Relaxed surfaces of Cu2Al2Ge (P-3m1)

Miller indices refer to the conventional cell with roughly a = 4.1 Å, c = 5.1 Å. A slab's termination, or an adsorbate's site, needn't be the most stable one. Unless it was free, the lattice is the bulk crystal's, which may come from another functional.

A (10-10) slab (16 Al, 16 Cu and 8 Ge atoms), relaxed in r2SCAN with the first 18 atoms held:
40
Lattice="5.1795 0 0 0 8.2336 0 0 0 28.4009" pbc="T T F"
Cu 0.894 0 11.824
Al 3.349 0 11.824
Cu 0.894 4.117 11.824
Al 3.349 4.117 11.824
Al 1.831 2.058 13.012
Cu 4.285 2.058 13.012
Al 1.831 6.175 13.012
Cu 4.285 6.175 13.012
Ge 0 0 14.2
Ge 0 4.117 14.2
Cu 0.894 2.058 15.389
Al 3.349 2.058 15.389
Cu 0.894 6.175 15.389
Al 3.349 6.175 15.389
Al 1.831 0 16.577
Cu 4.285 0 16.577
Al 1.831 4.117 16.577
Cu 4.285 4.117 16.577
Ge 0.067 0 7.229
Al 3.595 1.955 8.294
Al 3.595 6.278 8.294
Cu 1.015 2.063 8.366
Cu 1.015 6.17 8.366
Al 2.117 4.117 9.209
Cu 4.67 4.117 9.242
Al 1.898 0 9.376
Cu 4.391 0 9.667
Ge 0.033 2.089 10.69
Ge 0.033 6.145 10.69
Ge 5.146 2.028 17.711
Ge 5.146 6.206 17.711
Cu 0.789 4.117 18.734
Al 3.282 4.117 19.025
Cu 0.51 0 19.159
Al 3.063 0 19.192
Cu 4.164 2.053 20.034
Cu 4.164 6.18 20.034
Al 1.584 2.162 20.107
Al 1.584 6.072 20.107
Ge 5.113 4.117 21.172

A (10-10) slab (8 Al, 8 Cu and 4 Ge atoms), relaxed in r2SCAN with the first 7 atoms held:
20
Lattice="4.1168 0 0 0 5.1795 0 0 0 27.2125" pbc="T T F"
Cu 0 0.894 11.824
Al 0 3.349 11.824
Al 2.058 1.831 13.012
Cu 2.058 4.285 13.012
Ge 0 0 14.2
Cu 2.058 0.894 15.389
Al 2.058 3.349 15.389
Ge 0 0.203 7.214
Cu 2.058 1.34 8.082
Al 2.058 3.853 8.224
Al 0 2.065 9.243
Cu 0 4.489 9.651
Ge 2.058 0.236 10.617
Al 0 1.472 16.702
Cu 0 3.866 16.852
Ge 2.058 5.001 17.581
Cu 0 0.145 19.113
Al 0 2.74 19.2
Cu 2.058 3.879 19.821
Al 2.058 1.252 20.026

A (10-11) slab (10 Al, 10 Cu and 5 Ge atoms), relaxed in r2SCAN with the first 10 atoms held:
25
Lattice="4.1168 0 0 2.0584 6.288 0 0 0 27.4319" pbc="T T F"
Cu 2.058 0.161 11.517
Cu 4.117 2.308 11.552
Al 4.117 4.33 12.944
Ge 4.117 0.224 13.002
Al 2.058 2.405 13.061
Cu 2.058 0.286 14.488
Cu 2.058 4.427 14.453
Al 2.058 2.308 15.88
Ge 4.117 4.49 15.939
Al 4.117 0.384 15.998
Ge 4.117 4.349 7.024
Al 2.058 2.065 7.13
Al 4.117 0.08 7.258
Cu 4.117 2.235 8.641
Cu 2.058 4.289 8.634
Al 4.117 0.083 10.042
Ge 2.058 2.25 10.123
Al 4.117 4.45 10.061
Cu 4.117 2.423 17.235
Cu 2.058 4.391 17.428
Al 4.117 5.746 18.419
Cu 2.058 2.077 18.642
Al 4.117 0.939 19.34
Cu 4.117 3.471 19.451
Ge 2.058 4.709 19.987

A (01-11) slab (10 Al, 10 Cu and 5 Ge atoms), relaxed in r2SCAN with the first 9 atoms held:
25
Lattice="4.1168 0 0 -2.0584 6.288 0 0 0 27.7269" pbc="T T F"
Cu 0 3.432 11.399
Al 2.058 4.877 11.847
Al 0 1.187 12.944
Cu 2.058 2.633 13.392
Ge 0 4.043 13.863
Cu 2.058 5.453 14.335
Al 2.058 0.61 14.783
Al 2.058 3.209 15.88
Cu 0 4.654 16.328
Al 2.058 3.694 7.259
Cu 0 4.993 7.658
Ge 0 0.053 7.87
Cu 2.058 1.379 8.323
Al 0 2.789 8.805
Al 0 5.505 10.036
Cu 0 0.647 10.476
Ge 2.058 2.025 10.898
Ge 2.058 6.061 16.829
Cu 2.058 1.151 17.25
Al 0 2.581 17.691
Al 0 5.297 18.922
Cu 0 0.419 19.404
Ge 2.058 1.745 19.857
Cu 0 3.093 20.069
Al 2.058 4.392 20.467

A (02-21) slab (28 Al, 28 Cu and 14 Ge atoms), relaxed in r2SCAN with the first 24 atoms held:
70
Lattice="8.2336 0 0 -2.0584 10.9554 0 0 0 25.9391" pbc="T T F"
Cu 0 2.392 11.274
Cu 4.117 2.392 11.274
Cu 2.058 5.986 11.294
Cu 6.175 5.986 11.294
Al 2.058 3.665 12.093
Al 6.175 3.665 12.093
Ge 0 7.218 12.127
Ge 4.117 7.218 12.127
Al 2.058 10.772 12.161
Al 6.175 10.772 12.161
Cu 2.058 1.088 12.98
Cu 6.175 1.088 12.98
Cu 2.058 8.45 12.959
Cu 6.175 8.45 12.959
Ge 0 2.32 13.812
Ge 4.117 2.32 13.812
Al 2.058 5.874 13.846
Al 6.175 5.874 13.846
Al 0 9.722 13.778
Al 4.117 9.722 13.778
Cu 2.058 3.553 14.645
Cu 6.175 3.553 14.645
Cu 0 7.146 14.665
Cu 4.117 7.146 14.665
Ge 0.334 0.053 7.176
Al 2.475 3.759 7.428
Al 6.58 3.734 7.539
Cu 2.466 1.252 7.979
Cu 6.58 1.265 8.112
Cu 0.419 4.919 8.126
Cu 4.526 4.953 8.128
Al 0.438 2.468 8.64
Ge 6.581 6.187 8.638
Al 4.489 2.501 8.658
Ge 2.446 6.167 8.719
Al 4.552 9.73 8.683
Al 0.179 9.791 8.748
Cu 2.353 10.947 9.27
Cu 4.557 7.322 9.401
Cu 0.391 7.359 9.412
Cu 0.195 0.067 9.778
Al 2.443 8.591 10.164
Al 6.529 8.551 10.33
Ge 2.244 1.097 10.491
Ge 6.227 1.115 10.543
Al -0.028 4.754 10.525
Al 4.103 4.751 10.526
Al 0.014 4.788 15.413
Al 4.145 4.785 15.414
Ge 1.873 8.441 15.449
Ge 6.123 8.424 15.396
Al 5.822 0.987 15.609
Al 1.674 0.947 15.776
Cu 3.921 9.472 16.161
Cu 3.726 2.179 16.527
Cu 7.793 2.217 16.538
Cu -0.295 9.547 16.669
Ge 1.671 3.371 17.22
Al 1.879 10.703 17.191
Ge 5.769 3.351 17.301
Al -0.373 7.038 17.281
Al 3.679 7.07 17.299
Al 5.74 10.764 17.256
Cu -0.41 4.585 17.811
Cu 3.697 4.62 17.813
Cu 5.77 8.274 17.827
Cu 1.65 8.286 17.96
Al 5.77 5.805 18.4
Al 1.641 5.78 18.511
Ge 3.783 9.485 18.763
